Relaxed crystal structures

Sr2V2O7 (P-1), relaxed in r2SCAN+U:
{"group": "P-1", "cell": {"a": 7.054, "b": 7.102, "c": 12.984, "alpha": 99.22, "beta": 93.65, "gamma": 90.93}, "sites": [["Sr", "2i", 0.0747, 0.3426, 0.3444], ["Sr", "2i", 0.2475, 0.7341, 0.1536], ["Sr", "2i", 0.3293, 0.2863, 0.6389], ["Sr", "2i", 0.3652, 0.8743, 0.8622], ["V", "2i", 0.158, 0.8194, 0.4175], ["V", "2i", 0.1651, 0.1963, 0.0892], ["V", "2i", 0.2204, 0.3988, 0.8909], ["V", "2i", 0.4458, 0.8022, 0.6135], ["O", "2i", 0.0089, 0.3264, 0.5454], ["O", "2i", 0.0072, 0.8713, 0.8405], ["O", "2i", 0.0494, 0.9719, 0.351], ["O", "2i", 0.0732, 0.2828, 0.9722], ["O", "2i", 0.0739, 0.4338, 0.7886], ["O", "2i", 0.3003, 0.6755, 0.3408], ["O", "2i", 0.3018, 0.3635, 0.1651], ["O", "2i", 0.3026, 0.6586, 0.6706], ["O", "2i", 0.3049, 0.9366, 0.5308], ["O", "2i", 0.309, 0.0097, 0.0534], ["O", "2i", 0.3133, 0.6035, 0.9576], ["O", "2i", 0.3841, 0.3182, 0.4507], ["O", "2i", 0.391, 0.2526, 0.8405], ["O", "2i", 0.4579, 0.0339, 0.2896]]}
